Relaxed structures: P4132 Nb3Al2C(100) on P63/mmc Mg(10-10)

3 cells of Nb3Al2C(100) on 10 of Mg(10-10), with [011] along [0001]; the film is strained by +4.6% and +4.6% in the plane and −2.7% along its normal. The learned potential PET-MAD placed the film on the substrate, for up to three pairs of terminations. DFT then relaxed up to 6 Å on each side of the interface, with the rest of the substrate held and the rest of the film rigid, and the same atoms of each slab alone.

The interface (42 Al, 21 C, 100 Mg and 63 Nb atoms), relaxed in r2SCAN+rVV10:
226
Lattice="0 10.473 0 -15.7088 -5.2365 0 0 0 38.4" pbc="T T F"
Mg -12.571 -1.312 7.107
Mg -9.429 -1.312 7.107
Mg -6.287 -1.312 7.107
Mg -12.571 3.925 7.107
Mg -9.429 3.925 7.107
Mg -6.287 3.925 7.107
Mg -3.146 3.925 7.107
Mg -0.004 3.925 7.107
Mg -3.146 9.161 7.107
Mg -0.004 9.161 7.107
Mg -14.142 -3.93 7.871
Mg -14.142 1.307 7.871
Mg -11 1.307 7.871
Mg -7.858 1.307 7.871
Mg -4.717 1.307 7.871
Mg -1.575 1.307 7.871
Mg -11 6.543 7.871
Mg -7.858 6.543 7.871
Mg -4.717 6.543 7.871
Mg -1.575 6.543 7.871
Mg -14.141 -1.31 9.798
Mg -10.999 -1.31 9.798
Mg -7.857 -1.31 9.798
Mg -4.716 -1.31 9.798
Mg -14.141 3.926 9.798
Mg -10.999 3.926 9.798
Mg -7.857 3.926 9.798
Mg -4.716 3.926 9.798
Mg -1.574 3.927 9.798
Mg -1.574 9.163 9.798
Mg -12.569 -3.927 10.65
Mg -12.569 1.31 10.65
Mg -9.427 1.31 10.65
Mg -6.285 1.31 10.65
Mg -3.144 1.31 10.65
Mg -0.002 1.31 10.65
Mg -9.427 6.546 10.65
Mg -6.285 6.546 10.65
Mg -3.144 6.546 10.65
Mg -0.002 6.546 10.65
Mg -12.567 -1.309 12.504
Mg -9.425 -1.309 12.504
Mg -6.284 -1.309 12.504
Mg -12.567 3.927 12.504
Mg -9.425 3.927 12.504
Mg -6.284 3.927 12.504
Mg -3.142 3.927 12.504
Mg 0 3.927 12.504
Mg -3.142 9.164 12.504
Mg 0 9.164 12.504
Mg -14.138 -3.927 13.411
Mg -14.138 1.309 13.411
Mg -10.996 1.309 13.411
Mg -7.854 1.309 13.411
Mg -4.713 1.309 13.411
Mg -1.571 1.309 13.411
Mg -10.996 6.546 13.411
Mg -7.854 6.546 13.411
Mg -4.713 6.546 13.411
Mg -1.571 6.546 13.411
Mg -14.27 -1.371 15.062
Mg -4.845 3.853 15.139
Mg -7.894 -1.331 15.233
Mg -13.992 3.948 15.175
Mg -1.718 3.947 15.16
Mg -10.883 4.086 15.219
Mg -1.353 9.145 15.247
Mg -4.732 -1.22 15.264
Mg -11.047 -1.371 15.399
Mg -7.83 3.991 15.62
Mg -9.523 1.426 15.862
Mg -12.505 1.424 16.07
Mg -0.162 1.406 16.123
Mg -6.095 6.54 16.119
Mg -2.908 6.619 16.186
Mg -15.522 1.209 16.398
Mg -12.589 -4.009 16.576
Mg -3.365 1.615 16.645
Mg -6.59 1.131 16.664
Mg -9.243 6.686 16.75
Mg -13.234 -0.987 17.585
Mg -2.982 9.322 17.636
Mg -4.052 4.477 17.875
Mg -9.363 -0.543 17.976
Mg -14.738 4.52 17.98
Mg -6.551 -1.619 18.065
Mg -11.807 3.741 18.072
Mg -1.137 3.795 18.065
Mg -8.975 2.652 18.479
Mg -14.513 -3.17 18.782
Mg -4.242 7.117 18.806
Mg -11.218 -2.589 19.035
Mg -6.917 5.77 18.996
Mg -0.839 7.782 19.004
Mg -1.501 0.772 19.082
Mg -11.78 0.853 19.088
Mg -5.982 2.763 19.09
Mg -4.597 0.163 19.681
Mg -9.806 5.361 19.708
Mg -14.947 0.133 19.756
Al -8.562 -2.306 20.096
Al -13.788 2.93 20.116
Al -3.279 2.923 20.091
Nb -7.619 0.448 20.255
Nb -12.802 5.592 20.299
Nb -2.31 5.577 20.301
Nb -10.786 2.832 20.897
Nb -0.436 2.839 20.932
Nb -5.743 8.091 20.915
Al -2.574 8.738 20.931
Al -13.013 -1.738 20.963
Al -7.806 3.503 21.004
C -5.975 -0.306 21.411
Nb -15.514 4.91 21.427
C -11.179 4.903 21.442
Nb -5.074 4.912 21.395
C -0.691 4.922 21.448
Nb -10.263 -0.326 21.456
Al -12.953 0.983 21.776
Al -2.527 0.96 21.782
Al -7.769 6.205 21.785
Nb -10.771 -3.409 21.936
Nb -5.536 1.829 21.931
Nb -0.28 7.081 21.927
Nb -7.689 -1.262 22.611
Nb -12.927 3.953 22.608
Nb -2.46 3.97 22.612
Al -13.826 -3.556 22.666
Al -8.583 1.672 22.68
Al -3.362 6.919 22.652
C -9.859 -1.688 23.087
Nb -15.057 -0.778 23.102
Nb -4.603 -0.774 23.079
C -15.097 3.569 23.081
C -4.625 3.58 23.056
Nb -9.831 4.447 23.102
Al -11.108 1.729 23.478
Al -0.648 1.722 23.48
Al -5.889 6.965 23.472
Nb -12.034 -1.24 23.615
Nb -6.792 4.003 23.625
Nb -1.567 9.231 23.609
Nb -14.194 1.853 24.257
Nb -3.742 1.857 24.253
Nb -8.968 7.084 24.262
Al -6.673 0.992 24.462
Al -11.918 6.22 24.458
Al -1.444 6.23 24.452
C -13.709 -0.313 24.814
Nb -9.422 -0.309 24.814
C -3.247 -0.313 24.802
Nb -14.662 4.932 24.812
C -8.479 4.92 24.817
Nb -4.186 4.935 24.808
Al -6.641 -1.599 25.199
Al -11.875 3.636 25.199
Al -1.402 3.64 25.199
Nb -14.186 -2.507 25.38
Nb -8.947 2.728 25.384
Nb -3.717 7.969 25.373
Nb -12.022 0.588 25.964
Nb -1.55 0.588 25.964
Nb -6.786 5.824 25.964
Al -11.14 -2.343 26.181
Al -5.904 2.894 26.181
Al -0.667 8.13 26.181
C -15.089 -4.196 26.539
Nb -15.087 0.144 26.536
Nb -4.614 0.144 26.536
C -9.852 1.04 26.539
Nb -9.851 5.38 26.536
C -4.616 6.277 26.539
Al -8.567 -2.331 26.865
Al -13.803 2.905 26.865
Al -3.331 2.905 26.865
Nb -7.681 0.578 27.097
Nb -12.918 5.814 27.097
Nb -2.445 5.814 27.097
Nb -10.777 2.738 27.723
Nb -0.305 2.738 27.723
Nb -5.541 7.974 27.723
Al -13.038 -1.627 27.884
Al -7.802 3.61 27.884
Al -2.565 8.846 27.884
Nb -10.313 -0.304 28.225
Nb -15.549 4.932 28.225
Nb -5.076 4.932 28.225
C -5.987 -0.296 28.255
C -11.223 4.941 28.255
C -0.75 4.941 28.255
Al -13.063 0.968 28.602
Al -2.59 0.968 28.602
Al -7.826 6.205 28.602
Nb -10.76 -3.347 28.766
Nb -5.524 1.889 28.766
Nb -0.288 7.126 28.766
Nb -7.678 -1.238 29.422
Nb -12.914 3.998 29.422
Nb -2.442 3.998 29.422
Al -13.826 -3.431 29.665
Al -8.59 1.806 29.665
Al -3.354 7.042 29.665
Nb -15.052 -0.678 29.846
Nb -4.579 -0.678 29.846
Nb -9.816 4.559 29.846
C -9.849 -1.668 29.877
C -15.085 3.569 29.877
C -4.613 3.569 29.877
Al -11.328 1.595 30.457
Al -0.856 1.595 30.457
Al -6.092 6.831 30.457
Nb -11.914 -1.32 30.579
Nb -6.678 3.917 30.579
Nb -1.442 9.153 30.579
C -13.219 0.297 30.717
C -2.747 0.297 30.717
C -7.983 5.533 30.717
Nb -14.429 1.923 31.086
Nb -3.957 1.923 31.086
Nb -9.193 7.16 31.086
Nb -9.353 -0.268 31.347
Al -6.595 0.898 31.254
Nb -14.59 4.968 31.347
Nb -4.117 4.968 31.347
Al -11.831 6.134 31.254
Al -1.359 6.134 31.254

The strained slab of P4132 Nb3Al2C(100) alone (42 Al, 21 C and 63 Nb atoms), relaxed in r2SCAN+rVV10:
126
Lattice="0 10.473 0 -15.7088 -5.2365 0 0 0 25.6" pbc="T T F"
Al -8.583 -2.226 7.183
Al -13.819 3.011 7.183
Al -3.346 3.011 7.183
Nb -7.743 0.336 7.459
Nb -12.98 5.573 7.459
Nb -2.507 5.573 7.459
Nb -10.889 2.866 7.931
Nb -0.417 2.866 7.931
Nb -5.653 8.102 7.931
Al -13.019 -1.909 7.995
Al -7.783 3.327 7.995
Al -2.547 8.564 7.995
C -5.928 -0.356 8.349
C -11.164 4.881 8.349
C -0.692 4.881 8.349
Nb -10.28 -0.358 8.585
Nb -15.516 4.878 8.585
Nb -5.044 4.878 8.585
Al -13.017 0.911 8.659
Al -2.545 0.91 8.659
Al -7.781 6.147 8.659
Nb -10.762 -3.502 8.956
Nb -5.526 1.735 8.956
Nb -0.29 6.971 8.956
Nb -7.627 -1.216 9.693
Nb -12.863 4.021 9.693
Nb -2.391 4.021 9.693
Al -13.838 -3.591 9.766
Al -8.601 1.645 9.766
Al -3.365 6.882 9.766
C -9.794 -1.726 10.089
Nb -15.076 -0.82 10.114
Nb -4.603 -0.82 10.114
C -15.03 3.511 10.089
C -4.558 3.511 10.089
Nb -9.839 4.416 10.114
Al -11.165 1.697 10.48
Al -0.693 1.697 10.48
Al -5.929 6.933 10.48
Nb -12.023 -1.316 10.65
Nb -6.787 3.921 10.65
Nb -1.55 9.157 10.65
Nb -14.218 1.813 11.28
Nb -3.746 1.813 11.28
Nb -8.982 7.049 11.28
Al -6.649 0.958 11.492
Al -11.886 6.194 11.492
Al -1.413 6.194 11.492
C -13.7 -0.341 11.818
C -3.228 -0.341 11.818
C -8.464 4.896 11.818
Nb -9.422 -0.34 11.864
Nb -14.659 4.897 11.864
Nb -4.186 4.897 11.864
Al -6.624 -1.63 12.258
Al -11.86 3.606 12.258
Al -1.388 3.606 12.258
Nb -14.167 -2.527 12.42
Nb -8.931 2.71 12.42
Nb -3.695 7.946 12.42
Nb -12.019 0.558 12.999
Nb -1.547 0.558 12.999
Nb -6.783 5.795 12.999
Al -11.137 -2.372 13.216
Al -5.9 2.865 13.216
Al -0.664 8.101 13.216
C -15.086 -4.225 13.574
Nb -15.084 0.115 13.571
Nb -4.611 0.115 13.571
C -9.849 1.011 13.574
Nb -9.847 5.351 13.571
C -4.613 6.248 13.574
Al -8.564 -2.361 13.9
Al -13.8 2.876 13.9
Al -3.328 2.876 13.9
Nb -7.678 0.549 14.133
Nb -12.914 5.785 14.133
Nb -2.442 5.785 14.133
Nb -10.774 2.708 14.758
Nb -0.302 2.708 14.758
Nb -5.538 7.945 14.758
Al -13.035 -1.656 14.919
Al -7.798 3.581 14.919
Al -2.562 8.817 14.919
Nb -10.309 -0.333 15.26
C -5.983 -0.325 15.291
Nb -15.546 4.903 15.26
C -11.22 4.912 15.291
Nb -5.073 4.903 15.26
C -0.747 4.912 15.291
Al -13.059 0.939 15.637
Al -2.587 0.939 15.637
Al -7.823 6.176 15.637
Nb -10.757 -3.377 15.801
Nb -5.521 1.86 15.801
Nb -0.285 7.096 15.801
Nb -7.675 -1.268 16.457
Nb -12.911 3.969 16.457
Nb -2.438 3.969 16.457
Al -13.823 -3.46 16.7
Al -8.587 1.777 16.7
Al -3.35 7.013 16.7
C -9.846 -1.697 16.912
Nb -15.049 -0.707 16.881
Nb -4.576 -0.707 16.881
C -15.082 3.539 16.912
C -4.61 3.539 16.912
Nb -9.812 4.529 16.881
Al -11.325 1.566 17.493
Al -0.853 1.566 17.493
Al -6.089 6.802 17.493
Nb -11.911 -1.349 17.614
Nb -6.675 3.888 17.614
Nb -1.438 9.124 17.614
C -13.216 0.268 17.752
C -2.743 0.268 17.752
C -7.98 5.504 17.752
Nb -14.426 1.894 18.122
Nb -3.953 1.894 18.122
Nb -9.19 7.13 18.122
Al -6.592 0.868 18.29
Al -11.828 6.105 18.29
Al -1.355 6.105 18.29
Nb -9.35 -0.297 18.382
Nb -14.586 4.939 18.382
Nb -4.114 4.939 18.382
